Relaxed structures: amorphous Si0.8Sc0.2O1.63N0.18 on 4H-SiC

The learned potential PET-MAD made the insulator by melting and quenching. DFT then relaxed each cell, the stacks only partly.

A periodic stack with two interfaces, and hydrogen caps where the channel is cut (C120H24N8O74Sc8Si151), relaxed in r2SCAN:
385
Lattice="9.2284 5.328 0 -9.2284 5.328 0 0 0 45.9294" pbc="T T T"
Si -1.573 2.631 0.011
Si -3.079 5.328 0.025
Si 1.482 7.968 -0.002
Si 1.586 2.679 0.053
Si -0.043 5.302 0.128
Si -1.56 7.955 0.057
Si 4.606 7.977 0.053
C 0.009 1.751 0.525
C 4.548 4.429 0.477
C -4.622 4.43 0.614
C -1.572 4.401 0.641
C 7.671 4.432 0.574
C -6.128 7.075 0.629
C 3.046 7.108 0.601
C 1.519 9.751 0.574
C 1.515 4.436 0.683
C -3.085 7.089 0.698
C -0.026 7.096 0.692
C 6.134 7.078 0.695
Si 0.002 1.766 2.48
Si -4.614 4.44 2.512
Si -1.547 4.431 2.528
Si 1.541 4.442 2.536
Si 4.595 4.438 2.463
Si 7.689 4.441 2.493
Si -6.14 7.097 2.512
Si -3.08 7.101 2.541
Si -0.004 7.106 2.544
Si 3.07 7.101 2.503
Si 6.15 7.098 2.539
Si 1.533 9.763 2.492
C -1.538 0.888 3.142
C 1.538 0.888 3.142
C -6.152 3.552 3.142
C -3.076 3.552 3.142
C 0 3.552 3.142
C 3.076 3.552 3.142
C 6.152 3.552 3.142
C -4.614 6.216 3.142
C -1.538 6.216 3.142
C 1.538 6.216 3.142
C 4.614 6.216 3.142
C 0 8.88 3.142
Si -1.538 0.888 5.036
Si 1.538 0.888 5.036
Si -6.152 3.552 5.036
Si -3.076 3.552 5.036
Si 0 3.552 5.036
Si 3.076 3.552 5.036
Si 6.152 3.552 5.036
Si -4.614 6.216 5.036
Si -1.538 6.216 5.036
Si 1.538 6.216 5.036
Si 4.614 6.216 5.036
Si 0 8.88 5.036
C -3.076 1.776 5.666
C 0 1.776 5.666
C 3.076 1.776 5.666
C -7.69 4.44 5.666
C -4.614 4.44 5.666
C -1.538 4.44 5.666
C 1.538 4.44 5.666
C 4.614 4.44 5.666
C 7.69 4.44 5.666
C -3.076 7.104 5.666
C 0 7.104 5.666
C 3.076 7.104 5.666
Si -3.076 1.776 7.554
Si 0 1.776 7.554
Si 3.076 1.776 7.554
Si -7.69 4.44 7.554
Si -4.614 4.44 7.554
Si -1.538 4.44 7.554
Si 1.538 4.44 7.554
Si 4.614 4.44 7.554
Si 7.69 4.44 7.554
Si -3.076 7.104 7.554
Si 0 7.104 7.554
Si 3.076 7.104 7.554
C 0 0 8.178
C -4.614 2.664 8.178
C -1.538 2.664 8.178
C 1.538 2.664 8.178
C 4.614 2.664 8.178
C -6.152 5.328 8.178
C -3.076 5.328 8.178
C 0 5.328 8.178
C 3.076 5.328 8.178
C 6.152 5.328 8.178
C -1.538 7.992 8.178
C 1.538 7.992 8.178
Si 0 0 10.071
Si -4.614 2.664 10.071
Si -1.538 2.664 10.071
Si 1.538 2.664 10.071
Si 4.614 2.664 10.071
Si -6.152 5.328 10.071
Si -3.076 5.328 10.071
Si 0 5.328 10.071
Si 3.076 5.328 10.071
Si 6.152 5.328 10.071
Si -1.538 7.992 10.071
Si 1.538 7.992 10.071
C -3.076 1.776 10.702
C 0 1.776 10.702
C 3.076 1.776 10.702
C -7.69 4.44 10.702
C -4.614 4.44 10.702
C -1.538 4.44 10.702
C 1.538 4.44 10.702
C 4.614 4.44 10.702
C 7.69 4.44 10.702
C -3.076 7.104 10.702
C 0 7.104 10.702
C 3.076 7.104 10.702
H -3.076 1.776 11.772
H 0 1.776 11.772
H 3.076 1.776 11.772
H -7.69 4.44 11.772
H -4.614 4.44 11.772
H -1.538 4.44 11.772
H 1.538 4.44 11.772
H 4.614 4.44 11.772
H 7.69 4.44 11.772
H -3.076 7.104 11.772
H 0 7.104 11.772
H 3.076 7.104 11.772
H -3.076 1.776 15.632
H 0 1.776 15.632
H 3.076 1.776 15.632
H -7.69 4.44 15.632
H -4.614 4.44 15.632
H -1.538 4.44 15.632
H 1.538 4.44 15.632
H 4.614 4.44 15.632
H 7.69 4.44 15.632
H -3.076 7.104 15.632
H 0 7.104 15.632
H 3.076 7.104 15.632
C -3.076 1.776 16.702
C 0 1.776 16.702
C 3.076 1.776 16.702
C -7.69 4.44 16.702
C -4.614 4.44 16.702
C -1.538 4.44 16.702
C 1.538 4.44 16.702
C 4.614 4.44 16.702
C 7.69 4.44 16.702
C -3.076 7.104 16.702
C 0 7.104 16.702
C 3.076 7.104 16.702
Si 0 0 17.333
Si -4.614 2.664 17.333
Si -1.538 2.664 17.333
Si 1.538 2.664 17.333
Si 4.614 2.664 17.333
Si -6.152 5.328 17.333
Si -3.076 5.328 17.333
Si 0 5.328 17.333
Si 3.076 5.328 17.333
Si 6.152 5.328 17.333
Si -1.538 7.992 17.333
Si 1.538 7.992 17.333
C 0 0 19.227
C -4.614 2.664 19.227
C -1.538 2.664 19.227
C 1.538 2.664 19.227
C 4.614 2.664 19.227
C -6.152 5.328 19.227
C -3.076 5.328 19.227
C 0 5.328 19.227
C 3.076 5.328 19.227
C 6.152 5.328 19.227
C -1.538 7.992 19.227
C 1.538 7.992 19.227
Si -3.076 1.776 19.85
Si 0 1.776 19.85
Si 3.076 1.776 19.85
Si -7.69 4.44 19.85
Si -4.614 4.44 19.85
Si -1.538 4.44 19.85
Si 1.538 4.44 19.85
Si 4.614 4.44 19.85
Si 7.69 4.44 19.85
Si -3.076 7.104 19.85
Si 0 7.104 19.85
Si 3.076 7.104 19.85
C -3.076 1.776 21.738
C 0 1.776 21.738
C 3.076 1.776 21.738
C -7.69 4.44 21.738
C -4.614 4.44 21.738
C -1.538 4.44 21.738
C 1.538 4.44 21.738
C 4.614 4.44 21.738
C 7.69 4.44 21.738
C -3.076 7.104 21.738
C 0 7.104 21.738
C 3.076 7.104 21.738
Si -1.538 0.888 22.369
Si 1.538 0.888 22.369
Si -6.152 3.552 22.369
Si -3.076 3.552 22.369
Si 0 3.552 22.369
Si 3.076 3.552 22.369
Si 6.152 3.552 22.369
Si -4.614 6.216 22.369
Si -1.538 6.216 22.369
Si 1.538 6.216 22.369
Si 4.614 6.216 22.369
Si 0 8.88 22.369
C -1.538 0.888 24.262
C 1.538 0.888 24.262
C -6.152 3.552 24.262
C -3.076 3.552 24.262
C 0 3.552 24.262
C 3.076 3.552 24.262
C 6.152 3.552 24.262
C -4.614 6.216 24.262
C -1.538 6.216 24.262
C 1.538 6.216 24.262
C 4.614 6.216 24.262
C 0 8.88 24.262
Si 0.01 1.779 24.905
Si 3.073 1.781 24.896
Si -4.608 4.433 24.858
Si -1.54 4.442 24.873
Si 1.536 4.449 24.885
Si 4.628 4.44 24.934
Si 7.698 4.446 24.885
Si -3.08 7.106 24.894
Si 0.008 7.112 24.888
Si 3.07 7.108 24.898
Si 6.163 7.096 24.9
Si 1.531 9.758 24.886
C -4.6 4.423 26.706
C -1.539 4.457 26.727
C -3.033 1.757 26.791
C 0.035 1.796 26.822
C 3.065 1.794 26.794
C 1.537 4.489 26.78
C -3.085 7.12 26.777
C 0.023 7.14 26.765
C 3.08 7.121 26.806
C -1.498 9.784 26.759
C 1.537 9.758 26.771
C 4.652 4.444 26.92
Si -6.13 5.303 27.296
Si -4.57 2.66 27.354
Si -1.516 2.699 27.411
Si 1.548 2.734 27.421
Si -9.189 5.338 27.39
Si -3.098 5.33 27.35
Si -0.045 5.383 27.358
Si 3.083 5.358 27.386
Si -1.534 8.005 27.366
Si 6.261 5.327 27.493
Si -4.619 7.943 27.482
Si 1.546 8.008 27.498
O -6.102 5.129 28.878
O -1.457 2.812 29.007
O -3.169 5.282 28.957
O -0.215 5.517 28.99
O 4.702 7.828 28.973
O -1.5 8.085 28.974
O 1.588 3.064 29.08
O -9.159 5.303 29.095
O 2.975 5.384 29.108
O -4.758 7.783 29.101
O 6.615 5.273 29.152
O 1.53 7.998 29.19
Si 2.206 4.218 30.029
Sc -1.783 4.501 29.969
Si 7.969 5.154 30.099
Sc -0.278 7.263 30.207
Sc -7.055 4.808 30.397
Sc 3.884 7.019 30.394
Si -5.169 7.555 30.672
O 3.307 3.646 31.04
O 1.232 5.075 31.02
O -1.25 1.131 31.104
O -6.23 6.412 31.091
O -0.763 9.308 31.163
O -1.694 6.053 31.346
O -5.604 3.576 31.369
O -2.918 3.444 31.453
O -3.83 7.527 31.543
N 5.411 6.476 31.896
Si -2.302 1.975 31.971
O 0.621 7.265 32.224
Si -4.31 3.925 32.317
Si -2.869 6.543 32.413
Si 1.262 5.804 32.486
O 2.852 6.178 32.763
N -3.831 5.3 33.109
O -1.31 2.579 33.214
Si 4.395 6.561 33.212
Sc -0.606 8.559 33.194
O 0.345 4.857 33.423
O -2.111 7.454 33.518
O -4.626 2.866 33.663
Si -0.483 3.643 34.173
O 4.849 5.588 34.367
O 0.376 8.94 34.839
O 0.692 2.958 35.064
Sc -4.248 4.529 35.095
O -1.58 4.254 35.218
O 2.809 4.553 35.539
O -6.085 4.907 35.511
Si 4.427 4.82 35.701
O 5.032 3.337 35.926
Si 1.87 3.325 36.127
O 7.627 4.542 36.16
Si -0.056 9.324 36.333
O 2.624 1.941 36.468
Si -6.77 5.654 36.767
O 5.325 5.729 36.788
Si -1.74 4.281 36.896
N -3.43 4.426 37.017
N -8.507 5.453 36.974
Si 6.641 4.946 37.373
O 0.048 8.073 37.386
Si 4.887 3.032 37.547
O -0.952 5.603 37.526
N -1.034 2.852 37.565
O 1.326 3.867 37.557
O -4.24 6.826 37.714
Si -0.283 1.239 37.847
O 3.712 4.089 37.99
O -5.951 5.1 38.078
O 6.219 3.654 38.226
Si -4.292 5.286 38.223
Si -0.035 6.717 38.313
O 7.595 5.74 38.422
O 1.531 6.165 38.499
Si 2.269 4.691 38.6
O 0.328 1.761 39.278
Si -0.732 3.035 39.279
N -3.661 5.248 39.784
O -0.723 7.136 39.761
O -2.132 2.618 39.998
O -0.105 4.351 39.968
O 2.66 4.436 40.14
O -4.815 7.736 40.44
O 5.308 4.904 40.674
Sc 6.932 6.019 40.745
Si 4.053 3.957 40.903
Si -3.967 6.445 40.934
Sc -3.232 3.763 41.262
Si -0.895 7.3 41.399
Si -0.135 4.634 41.614
O -0.678 0.583 41.792
N -2.607 6.988 41.924
O -1.644 4.37 42.047
O -4.817 5.384 42.017
O -0.601 8.761 41.97
N 0.35 6.239 42.057
O 5.914 7.212 42.145
O 2.393 1.578 42.249
O -7.508 4.506 42.227
O 0.873 3.611 42.264
O 3.522 3.89 42.435
Si 0.122 10.087 42.567
Si -6.311 5.479 42.716
Si 2.221 3.037 42.867
Si 1.081 6.283 43.649
Si -2.915 7.013 43.64
Si 6.076 7.106 43.731
O 2.506 5.584 44.208
O -4.291 7.739 44.24
O 0.008 10.423 44.178
O -1.811 2.52 44.316
O -6.112 5.294 44.299
O -3.01 5.515 44.322
O 6.106 5.566 44.276
O -1.677 7.817 44.349
O 1.269 7.785 44.286
O 4.77 7.888 44.347
O 1.934 2.837 44.42
O -0.031 5.387 44.44
Si 2.952 5.362 45.822
Si -0.011 10.605 45.808
Si -6.157 5.308 45.923
Si 6.12 5.328 45.915
Si -4.583 7.937 45.876

A periodic stack with two interfaces, and hydrogen caps where the channel is cut (C120H24N8O74Sc8Si151), relaxed in r2SCAN:
385
Lattice="9.2284 5.328 0 -9.2284 5.328 0 0 0 45.1291" pbc="T T T"
Si -6.179 5.332 -0.001
Si -4.57 8.009 0.048
Si 0.006 10.58 0.03
Si 6.157 5.295 0.07
Si -1.559 7.961 0.087
Si 1.539 2.655 0.306
C -0.026 1.758 0.537
C -1.54 4.397 0.509
C 3.095 1.795 0.63
C -4.627 4.44 0.604
C 1.523 4.447 0.581
C -0.002 7.087 0.603
C 3.051 7.084 0.617
C 6.137 7.096 0.572
C 4.605 4.445 0.668
C -3.09 7.068 0.683
C -1.537 9.752 0.694
C 1.539 9.76 0.674
Si -3.079 1.78 2.493
Si -0.012 1.774 2.526
Si -4.617 4.439 2.492
Si -1.543 4.429 2.46
Si 1.535 4.448 2.532
Si 4.616 4.445 2.532
Si -3.078 7.093 2.531
Si -0.001 7.101 2.497
Si 3.072 7.103 2.499
Si -1.534 9.759 2.542
Si 1.539 9.756 2.522
Si -6.141 7.105 2.551
C -1.538 0.888 3.142
C 1.538 0.888 3.142
C -6.152 3.552 3.142
C -3.076 3.552 3.142
C 0 3.552 3.142
C 3.076 3.552 3.142
C 6.152 3.552 3.142
C -4.614 6.216 3.142
C -1.538 6.216 3.142
C 1.538 6.216 3.142
C 4.614 6.216 3.142
C 0 8.88 3.142
Si -1.538 0.888 5.036
Si 1.538 0.888 5.036
Si -6.152 3.552 5.036
Si -3.076 3.552 5.036
Si 0 3.552 5.036
Si 3.076 3.552 5.036
Si 6.152 3.552 5.036
Si -4.614 6.216 5.036
Si -1.538 6.216 5.036
Si 1.538 6.216 5.036
Si 4.614 6.216 5.036
Si 0 8.88 5.036
C -3.076 1.776 5.666
C 0 1.776 5.666
C 3.076 1.776 5.666
C -7.69 4.44 5.666
C -4.614 4.44 5.666
C -1.538 4.44 5.666
C 1.538 4.44 5.666
C 4.614 4.44 5.666
C 7.69 4.44 5.666
C -3.076 7.104 5.666
C 0 7.104 5.666
C 3.076 7.104 5.666
Si -3.076 1.776 7.554
Si 0 1.776 7.554
Si 3.076 1.776 7.554
Si -7.69 4.44 7.554
Si -4.614 4.44 7.554
Si -1.538 4.44 7.554
Si 1.538 4.44 7.554
Si 4.614 4.44 7.554
Si 7.69 4.44 7.554
Si -3.076 7.104 7.554
Si 0 7.104 7.554
Si 3.076 7.104 7.554
C 0 0 8.178
C -4.614 2.664 8.178
C -1.538 2.664 8.178
C 1.538 2.664 8.178
C 4.614 2.664 8.178
C -6.152 5.328 8.178
C -3.076 5.328 8.178
C 0 5.328 8.178
C 3.076 5.328 8.178
C 6.152 5.328 8.178
C -1.538 7.992 8.178
C 1.538 7.992 8.178
Si 0 0 10.071
Si -4.614 2.664 10.071
Si -1.538 2.664 10.071
Si 1.538 2.664 10.071
Si 4.614 2.664 10.071
Si -6.152 5.328 10.071
Si -3.076 5.328 10.071
Si 0 5.328 10.071
Si 3.076 5.328 10.071
Si 6.152 5.328 10.071
Si -1.538 7.992 10.071
Si 1.538 7.992 10.071
C -3.076 1.776 10.702
C 0 1.776 10.702
C 3.076 1.776 10.702
C -7.69 4.44 10.702
C -4.614 4.44 10.702
C -1.538 4.44 10.702
C 1.538 4.44 10.702
C 4.614 4.44 10.702
C 7.69 4.44 10.702
C -3.076 7.104 10.702
C 0 7.104 10.702
C 3.076 7.104 10.702
H -3.076 1.776 11.772
H 0 1.776 11.772
H 3.076 1.776 11.772
H -7.69 4.44 11.772
H -4.614 4.44 11.772
H -1.538 4.44 11.772
H 1.538 4.44 11.772
H 4.614 4.44 11.772
H 7.69 4.44 11.772
H -3.076 7.104 11.772
H 0 7.104 11.772
H 3.076 7.104 11.772
H -3.076 1.776 15.632
H 0 1.776 15.632
H 3.076 1.776 15.632
H -7.69 4.44 15.632
H -4.614 4.44 15.632
H -1.538 4.44 15.632
H 1.538 4.44 15.632
H 4.614 4.44 15.632
H 7.69 4.44 15.632
H -3.076 7.104 15.632
H 0 7.104 15.632
H 3.076 7.104 15.632
C -3.076 1.776 16.702
C 0 1.776 16.702
C 3.076 1.776 16.702
C -7.69 4.44 16.702
C -4.614 4.44 16.702
C -1.538 4.44 16.702
C 1.538 4.44 16.702
C 4.614 4.44 16.702
C 7.69 4.44 16.702
C -3.076 7.104 16.702
C 0 7.104 16.702
C 3.076 7.104 16.702
Si 0 0 17.333
Si -4.614 2.664 17.333
Si -1.538 2.664 17.333
Si 1.538 2.664 17.333
Si 4.614 2.664 17.333
Si -6.152 5.328 17.333
Si -3.076 5.328 17.333
Si 0 5.328 17.333
Si 3.076 5.328 17.333
Si 6.152 5.328 17.333
Si -1.538 7.992 17.333
Si 1.538 7.992 17.333
C 0 0 19.227
C -4.614 2.664 19.227
C -1.538 2.664 19.227
C 1.538 2.664 19.227
C 4.614 2.664 19.227
C -6.152 5.328 19.227
C -3.076 5.328 19.227
C 0 5.328 19.227
C 3.076 5.328 19.227
C 6.152 5.328 19.227
C -1.538 7.992 19.227
C 1.538 7.992 19.227
Si -3.076 1.776 19.85
Si 0 1.776 19.85
Si 3.076 1.776 19.85
Si -7.69 4.44 19.85
Si -4.614 4.44 19.85
Si -1.538 4.44 19.85
Si 1.538 4.44 19.85
Si 4.614 4.44 19.85
Si 7.69 4.44 19.85
Si -3.076 7.104 19.85
Si 0 7.104 19.85
Si 3.076 7.104 19.85
C -3.076 1.776 21.738
C 0 1.776 21.738
C 3.076 1.776 21.738
C -7.69 4.44 21.738
C -4.614 4.44 21.738
C -1.538 4.44 21.738
C 1.538 4.44 21.738
C 4.614 4.44 21.738
C 7.69 4.44 21.738
C -3.076 7.104 21.738
C 0 7.104 21.738
C 3.076 7.104 21.738
Si -1.538 0.888 22.369
Si 1.538 0.888 22.369
Si -6.152 3.552 22.369
Si -3.076 3.552 22.369
Si 0 3.552 22.369
Si 3.076 3.552 22.369
Si 6.152 3.552 22.369
Si -4.614 6.216 22.369
Si -1.538 6.216 22.369
Si 1.538 6.216 22.369
Si 4.614 6.216 22.369
Si 0 8.88 22.369
C -1.538 0.888 24.262
C 1.538 0.888 24.262
C -6.152 3.552 24.262
C -3.076 3.552 24.262
C 0 3.552 24.262
C 3.076 3.552 24.262
C 6.152 3.552 24.262
C -4.614 6.216 24.262
C -1.538 6.216 24.262
C 1.538 6.216 24.262
C 4.614 6.216 24.262
C 0 8.88 24.262
Si -3.063 1.785 24.896
Si -0.02 1.776 24.929
Si -7.682 4.447 24.929
Si -4.613 4.447 24.883
Si -1.542 4.443 24.942
Si 1.537 4.433 24.86
Si 4.617 4.438 24.864
Si 7.695 4.442 24.892
Si -6.146 7.103 24.876
Si -3.071 7.105 24.887
Si 0.004 7.101 24.923
Si 3.067 7.101 24.863
C 1.541 4.413 26.707
C 4.626 4.453 26.741
C -6.125 7.113 26.732
C -3.058 7.127 26.746
C 3.057 7.094 26.719
C -3.061 1.806 26.779
C -0.051 1.78 26.849
C 7.701 4.447 26.77
C -4.601 4.452 26.75
C 0.022 7.106 26.847
C -7.66 4.468 26.882
C -1.547 4.472 26.901
Si 3.067 5.312 27.271
Si 6.16 5.35 27.326
Si 4.591 8 27.313
Si 1.544 2.619 27.368
Si 4.641 2.686 27.356
Si 0.052 5.31 27.436
Si -6.065 5.38 27.424
Si -3.118 5.389 27.449
Si -1.537 8.001 27.437
Si 1.578 7.99 27.445
Si 9.206 5.328 27.464
Si -1.589 2.711 27.583
O 4.451 7.91 28.893
O 0.39 5.114 29.043
O 3.001 5.181 28.956
O 6.107 5.37 28.971
O -3.406 5.593 29.04
O -4.515 7.993 28.999
O -1.556 8.122 29.043
N 1.582 2.621 29.057
O -5.862 5.641 29.086
O 1.731 7.973 29.08
O -0.068 10.609 29.14
O -1.78 2.815 29.256
Si 1.681 4.208 29.541
Si -4.466 6.626 29.907
Sc 4.641 6.356 29.981
Sc 7.464 4.354 30.155
Sc -7.623 6.003 30.176
Si 1.934 7.912 30.678
Si -2.199 3.139 30.84
O -3.79 2.967 31.118
O -5.779 7.094 31.088
O -6.951 4.063 31.216
N 1.979 4.234 31.212
O -3.378 6.74 31.178
O 0.728 6.925 31.18
O -1.794 4.615 31.412
O 5.534 5.601 31.618
N 3.098 6.805 31.627
O -1.482 2.029 31.805
N 1.087 1.571 31.919
Si 2.343 2.667 31.913
Si 1.651 5.763 31.913
O -1.303 9.288 31.957
Si -2.634 5.76 32.233
Sc -5.167 3.811 32.37
Si 4.469 6.171 32.654
Si -0.289 1.698 32.863
O -3.833 5.128 33.152
N 0.834 5.462 33.343
O -1.669 6.482 33.328
O 3.811 4.957 33.432
Si -0.993 9.46 33.509
O 2.428 3.075 33.564
O -0.539 0.352 33.742
O 4.811 7.394 33.689
O 0.102 8.283 33.882
O -0.144 2.941 33.974
Si -0.214 6.688 34.007
O -5.844 4.023 34.237
Si 1.091 3.954 34.172
O -2.227 9.236 34.562
Si 3.589 4.072 34.801
O 4.621 2.716 34.944
Si 3.898 7.998 34.998
O 2.66 6.979 35.1
Sc -4.46 5.342 35.321
Si 5.807 3.709 35.595
N 2.022 4.403 35.564
O 0.088 6.319 35.587
O 4.723 4.923 35.757
Si 1.667 6.054 35.985
N -4.455 3.245 36.281
O -2.681 5.553 36.266
O -6.043 5.868 36.379
O 0.664 1.38 36.758
O 1.293 9.329 37.007
Si -7.406 5.576 37.124
O -2.902 8.607 37.05
O -1.039 3.544 37.217
Si -2.028 4.845 37.535
O 1.88 6.627 37.479
Si -0.333 2.194 37.747
Si -4.463 3.252 37.949
Si 1.773 8.159 38.05
O -1.499 1.127 38.136
O -3.333 4.376 38.484
O -1.015 5.747 38.494
O 3.239 8.624 38.567
Si -3.236 8.71 38.615
O -7.24 5.705 38.756
O 5.29 7.288 38.808
O 4.521 2.808 39.016
O 0.434 2.424 39.189
O 6.031 4.877 39.211
Si 6.517 6.378 39.161
O 0.606 7.926 39.198
O -2.061 7.898 39.333
Si -0.73 7.034 39.427
Si 1.341 1.277 39.9
Si 4.032 2.57 40.551
O -2.087 1.498 40.739
O 2.545 1.965 40.732
O 0.531 0.336 40.992
O -0.705 6.568 41.044
O -4.092 6.954 41.233
O -6.035 3.794 41.346
O 3.963 4.014 41.313
N -1.065 4.128 41.337
O 1.604 5.226 41.322
O 3.957 6.581 41.417
O -3.526 3.402 41.489
Sc -2.885 5.495 41.519
O -2.371 9.23 41.519
Si -1.988 2.864 41.72
Si 0.05 5.273 41.782
Si 3.133 5.266 41.869
Si 4.224 8.092 41.924
Sc 7.963 5.407 42.002
Sc -7.486 4.515 42.379
Si -3.011 8.805 42.907
O -1.668 2.282 43.273
O 0.077 5.399 43.422
O 3.087 5.213 43.496
O -3.042 5.357 43.451
O 4.491 7.969 43.521
O 1.542 8.153 43.479
O -0.013 10.512 43.542
O 4.865 2.831 43.559
O 6.243 5.061 43.56
O -6.313 5.529 43.555
O -1.753 8.008 43.603
Si -1.588 2.613 44.966
Si -0.022 5.343 45.037
Si -3.095 5.324 45.053
Si 3.095 5.323 45.108
Si 1.529 8.005 45.071
Si 4.562 7.991 45.124
